Relaxed structures: amorphous Co44Fe24P19Zr13

A learned potential made each cell by melting and quenching, and DFT then relaxed it at 0 K.

A cell of the glass, with its volume free (Co43Fe24P19Zr13), relaxed in r2SCAN:
99
Lattice="10.763 0 0 0 10.763 0 0 0 10.763" pbc="T T T"
Zr 0.388 7.241 0.008
P 2.107 5.212 0.204
P 6.779 10.164 0.182
P 10.409 9.917 0.283
P 7.837 6.746 0.355
Fe 6.03 8.048 0.445
Zr 4.074 9.932 0.577
Zr 8.044 3.916 0.742
Co 0.18 4.404 0.658
Co 6.487 1.599 0.851
Co 2.761 3.366 1.119
Fe 5.205 3.891 1.121
Fe 4.034 6.234 1.108
Fe 9.605 1.818 1.169
Co 1.584 9.325 1.288
Co 8.56 10.48 1.488
Co 2.438 1.015 1.717
P 0.812 2.604 1.869
Co 9.339 6.126 1.926
Co 6.545 5.909 1.977
Co 7.808 8.181 2.066
Co 10.078 8.629 2.08
Fe 0.258 0.224 2.339
P 2.871 7.911 2.309
Co 6.064 10.127 2.296
Zr 4.498 1.751 2.766
Fe 5.237 7.911 2.756
Co 2.622 5.045 2.887
Fe 10.555 4.391 3.192
Fe 0.733 6.698 3.204
Zr 7.62 1.317 3.313
Fe 6.161 3.765 3.339
P 8.124 4.932 3.368
Co 10.164 2.006 3.628
Co 4.751 5.738 3.598
Co 3.716 9.714 3.578
P 2.133 0.389 3.788
Fe 1.931 2.799 3.81
Fe 1.028 9.13 3.985
Co 7.387 9.224 4.021
Co 9.547 10.344 3.985
Co 7.209 6.897 4.059
Fe 9.496 7.883 4.145
Co 2.855 7.385 4.448
P 5.515 10.71 4.51
Co 8.36 3.261 4.726
Co 3.998 3.777 4.971
Fe 1.642 5.213 5.133
Fe 9.637 5.621 5.174
Co 3.491 1.295 5.291
Fe 5.929 2.217 5.258
Co 0.092 3.387 5.444
Co 0.806 0.84 5.466
Zr 5.277 8.255 5.702
Zr 6.621 5.061 5.785
P 4.057 5.844 5.768
Fe 0.592 7.346 5.821
Fe 7.433 10.506 5.849
Fe 9.239 1.311 5.972
Fe 10.132 9.466 6.007
P 2.149 2.967 6.126
Co 8.242 7.709 6.08
Zr 2.354 9.7 6.642
P 9.075 3.671 6.674
Co 4.901 0.271 6.803
Co 2.778 7.124 6.949
Fe 7.257 1.857 7.373
Co 2.886 4.652 7.37
Co 8.467 5.627 7.43
P 0.094 0.29 7.583
Co 2.308 1.415 7.609
Zr 4.624 2.803 7.62
Fe 0.092 2.471 7.732
Co 8.637 9.667 7.78
Zr 0.319 5.147 7.912
P 6.555 10.055 7.856
Co 4.784 6.123 7.958
Fe 9.67 7.531 8.022
P 1.179 7.721 8.24
Co 4.708 8.955 8.24
P 6.61 4.763 8.398
Zr 7.005 7.498 8.58
Co 8.551 3.518 8.731
P 3.612 0.121 8.819
Co 0.037 9.445 8.97
Co 5.716 0.602 9.328
Co 2.617 6.358 9.28
Co 1.838 3.523 9.401
Co 2.536 8.965 9.487
Zr 8.706 0.796 9.553
Co 6.314 3.003 9.685
Fe 4.067 4.43 9.732
Co 9.178 5.777 9.808
P 4.41 7.455 9.793
P 10.289 3.015 9.899
Zr 1.368 0.896 10.1
Co 6.055 5.61 10.31
Co 8.654 8.703 10.346
Fe 4.053 1.985 10.51

A cell of the glass, with its volume free (Co45Fe24P19Zr13), relaxed in r2SCAN:
101
Lattice="10.8271 0 0 0 10.8271 0 0 0 10.8271" pbc="T T T"
Zr 10.77 0.945 0.009
Co 6.962 4.191 0.531
Zr 9.324 5.589 0.523
Co 4.143 2.095 0.706
Fe 0.907 7.625 0.66
P 4.798 4.115 0.834
Co 5.18 7.892 0.778
Co 9.895 9.332 0.828
P 2.466 0.659 0.866
Fe 1.227 5.238 1.035
Co 1.802 2.83 1.295
P 3.031 8.088 1.444
Fe 6.035 0.769 1.53
Fe 8.28 2.191 1.495
Co 7.957 7.89 1.472
Fe 4.109 10.039 1.52
Co 10.352 3.272 1.617
P 8.338 10.662 1.624
Fe 3.509 5.866 1.684
Zr 6.21 5.976 2.261
Co 6.201 2.926 2.387
P 10.326 7.584 2.389
Fe 6.396 9.327 2.403
Fe 10.101 0.909 2.6
Co 8.487 4.307 2.612
Zr 1.27 9.751 2.591
Co 3.809 3.564 2.725
Co 3.109 1.219 2.95
Co 10.733 5.362 3.031
Co 1.762 7.059 3.139
P 2.01 4.8 3.294
Co 9.175 9.354 3.253
Co 8.606 6.54 3.372
Co 7.415 0.574 3.533
P 4.745 10.676 3.461
Zr 4.274 8.034 3.932
P 1.098 1.16 3.998
Co 10.623 3.034 4.077
Fe 7.964 2.76 4.185
P 5.507 4.065 4.21
Fe 7.146 8.065 4.214
Co 3.812 5.495 4.332
Fe 5.329 1.835 4.363
Co 10.394 7.583 4.738
Co 9.437 0.915 4.782
Fe 9.441 5.001 5.036
Co 6.29 5.982 4.959
P 1.709 8.403 4.997
Zr 2.787 3.009 5.128
Co 6.045 10.162 5.078
Co 0.199 10.054 5.237
Fe 8.496 9.544 5.447
Zr 2.947 10.684 5.468
Co 7.413 4.214 5.971
Zr 1.676 5.992 6.036
Co 8.348 6.833 6.04
Fe 7.321 1.125 6.138
Co 0.7 1.563 6.171
P 0.265 3.794 6.195
Co 9.204 2.679 6.331
P 4.476 6.405 6.267
Co 4.963 4.058 6.382
Co 6.078 8.001 6.394
Co 3.351 8.302 6.612
Fe 4.88 1.563 6.678
Co 9.596 0.249 6.991
P 5.123 9.908 6.967
Zr 10.322 8.318 7.28
P 2.658 1.563 7.46
Fe 7.534 9.681 7.629
Co 6.298 5.716 7.707
Co 1.676 3.465 7.775
Co 7.084 2.881 7.892
Zr 9.466 5.083 7.977
Co 3.67 5.674 8.146
P 7.641 7.497 8.103
Fe 1.016 10.648 8.086
Fe 10.469 2.133 8.326
Fe 3.394 10.383 8.267
Co 6.01 0.532 8.459
Co 2.103 8.17 8.493
P 8.201 1.096 8.71
P 1.686 5.292 8.844
Zr 4.636 3.172 8.877
Zr 4.933 8.058 8.899
Co 9.523 10.194 9.142
P 7.252 4.55 9.331
Co 0.26 6.679 9.454
Co 2.257 1.661 9.679
P 0.399 9.061 9.807
Fe 9.124 7.913 9.85
Fe 8.936 3.008 10.031
Co 0.441 3.715 10.059
Fe 4.554 0.218 10.226
Co 5.026 5.699 10.2
Co 7.122 6.713 10.175
Fe 2.873 6.766 10.332
Fe 6.618 1.96 10.367
Co 2.879 4.201 10.431
Zr 7.106 9.709 10.434
Co 2.431 9.61 10.455

A cell of the glass, with its volume free (Co43Fe24P19Zr13), relaxed in r2SCAN:
99
Lattice="10.7753 0 0 0 10.7753 0 0 0 10.7753" pbc="T T T"
Zr 1.603 0.974 0.194
Fe 5.439 6.075 0.185
Co 5.946 0.112 0.53
Co 9.226 8.218 0.473
Co 9.574 1.438 0.604
Fe 7.331 2.015 0.814
Fe 1.206 5.718 0.828
P 7.081 8.676 0.788
Co 0.934 8.121 0.913
Fe 7.663 6.335 1.048
P 10.401 10.132 0.964
Co 2.027 3.569 1.086
Co 9.169 4.136 1.15
P 3.813 10.498 1.165
Co 3.914 1.962 1.259
Fe 3.26 7.083 1.328
Co 6.802 4.26 1.529
P 0.146 2.729 1.721
Co 9.971 6.475 1.804
Co 4.311 4.548 1.861
Fe 8.274 10.367 2.005
Zr 5.231 8.668 2.538
Co 10.701 0.714 2.728
P 6.672 0.991 2.847
Co 10.173 8.807 2.759
Co 2.43 5.198 2.925
Co 1.233 7.136 2.982
Fe 7.938 7.823 2.967
Fe 5.531 3.03 3.114
Fe 0.079 4.65 3.106
Co 8.324 5.299 3.205
Fe 6.027 5.876 3.22
Zr 2.164 9.821 3.156
Co 4.603 0.596 3.274
Zr 8.679 2.66 3.324
Zr 2.426 2.587 3.437
Fe 3.484 7.215 3.841
Co 6.845 9.982 4.029
Co 10.047 6.712 4.144
P 10.429 10.166 4.383
Co 4.172 4.875 4.46
Co 0.128 2.925 4.818
Co 6.795 4.219 4.966
Fe 8.681 8.833 4.99
P 3.244 0.775 5.147
Co 6.627 1.475 5.115
Fe 0.828 8.412 5.14
Co 1.015 0.788 5.162
Co 9.15 0.919 5.181
Co 7.969 6.511 5.228
Co 4.535 9.729 5.19
Fe 4.558 2.679 5.417
Zr 1.617 5.699 5.391
Fe 9.542 4.699 5.546
Zr 5.803 7.566 5.599
P 3.089 8.138 5.813
P 8.116 2.815 6.082
P 6.708 10.146 6.139
P 5.288 4.9 6.402
P 9.921 7.31 6.419
Co 2.381 10.044 6.536
Fe 4.934 0.689 7.001
Fe 10.105 2.228 6.982
P 0.858 3.934 7.046
Fe 3.298 3.969 7.086
Co 3.859 6.462 7.085
Zr 10.339 10.09 7.096
Co 7.859 8.554 7.249
Co 6.229 3.052 7.295
Co 7.831 0.865 7.433
Zr 2.008 1.705 7.578
Zr 7.646 5.572 7.716
Fe 10.358 5.579 7.758
Zr 1.514 7.736 7.876
Co 3.93 8.969 8.079
Fe 6.085 9.855 8.422
P 4.527 2.347 8.518
P 5.494 7.426 8.484
Co 2.044 5.187 8.741
Fe 9.483 7.75 8.731
P 1.956 10.208 8.709
Fe 4.837 4.839 8.814
Co 10.429 1.004 9
Co 6.391 1.511 9.348
P 8.57 2.12 9.413
Co 3.999 0.414 9.601
Co 3.63 6.946 9.56
Co 2.953 3.034 9.744
Zr 0.001 3.592 9.716
Co 7.272 7.578 9.657
Co 0.238 9.319 9.744
P 0.333 6.499 9.75
Zr 8.375 10.256 9.825
Co 7.473 4.012 9.932
Co 9.115 5.764 10.162
Co 5.109 8.839 10.431
Fe 2.748 8.972 10.505
Fe 5.253 3.297 10.704
P 3.295 5.014 10.66

A cell of the glass, with its volume free (Co45Fe24P19Zr13), relaxed in r2SCAN:
101
Lattice="10.8653 0 0 0 10.8653 0 0 0 10.8653" pbc="T T T"
Co 4.557 9.468 0.035
Co 10.312 3.403 0.209
Co 6.716 4.768 0.248
Co 10.595 9.943 0.161
Co 0.912 1.697 0.822
Co 9.062 1.349 0.873
Co 1.739 4.304 0.981
Fe 3.274 7.464 1.018
P 9.852 7.991 1.061
Zr 7.522 9.397 1.079
Fe 4.265 4.9 1.21
Fe 5.781 6.903 1.158
Fe 3.427 2.341 1.25
Co 5.835 2.978 1.506
Co 8.198 6.48 1.541
Co 5.064 0.302 1.668
Co 8.353 3.8 1.696
Zr 2.516 10.334 1.684
Fe 10.545 5.748 1.834
Co 0.912 8.265 2.123
Co 4.899 8.776 2.251
Fe 7.344 1.287 2.434
Fe 0.061 3.469 2.46
Co 2.022 6.033 2.532
Co 6.384 5.175 2.587
Zr 10.307 0.111 2.749
P 1.62 1.602 2.945
P 4.98 1.756 3.196
Co 6.964 7.596 3.228
Co 4.523 6.395 3.402
Co 9.558 7.71 3.372
Fe 2.858 8.151 3.505
Co 8.995 2.556 3.558
Fe 8.683 5.33 3.608
Zr 2.986 3.721 3.698
P 8.358 9.622 3.651
Fe 6.276 10.335 3.722
Co 3.993 10.13 4.035
Co 1.516 10.281 4.308
Fe 0.225 5.348 4.447
P 0.676 8.096 4.383
Zr 6.624 3.452 4.478
P 5.281 8.36 4.456
Co 0.409 2.498 4.585
Co 6.633 6.073 5.038
Fe 2.397 6.26 5.087
Co 5.009 1.234 5.221
P 4.563 5.128 5.319
Co 10.005 9.454 5.3
Fe 7.646 8.454 5.383
P 0.006 0.551 5.52
Zr 8.157 0.814 5.469
Co 9.385 3.802 5.505
Co 9.219 6.454 5.715
P 3.242 0.085 5.837
Fe 2.744 8.644 6.011
P 1.574 3.608 6.088
Co 4.627 7.146 6.099
Co 1.812 1.433 6.399
Co 3.747 3.361 6.366
Co 0.595 7.373 6.495
P 7.911 5.065 6.6
Zr 5.529 9.907 6.635
P 5.793 2.383 6.817
Co 10.408 2.21 6.951
Co 0.296 5.01 7.113
P 9.434 8.16 7.101
Fe 5.7 4.757 7.233
Fe 7.792 3.002 7.327
Co 8.181 9.88 7.432
Co 4.124 1.308 7.636
Zr 2.959 5.655 7.692
Zr 6.812 7.254 7.667
Zr 0.095 10.229 7.895
P 8.868 1.186 8.08
P 1.94 8.16 8.111
Fe 2.817 10.33 8.06
Co 6.729 0.934 8.261
Fe 9.528 6.236 8.358
Co 4.208 8.284 8.377
Zr 1.855 2.539 8.705
Fe 9.679 3.657 8.664
Co 7.432 4.844 8.884
P 4.987 0.006 9.158
Co 6.603 9.461 9.274
Zr 5.166 2.982 9.515
Fe 0.725 4.759 9.54
Fe 9.097 8.455 9.475
Fe 5.052 5.683 9.604
Co 10.374 1.468 9.658
Co 8.508 10.78 9.836
P 5.478 7.784 10.019
P 1.339 0.286 10.072
P 3.026 4.62 10.075
Fe 2.344 9.153 10.11
Co 7.904 2.751 10.225
Co 7.477 6.974 10.182
Co 3.427 0.815 10.304
Zr 0.822 7.07 10.297
Fe 9.145 5.31 10.56
Co 6.453 0.809 10.806
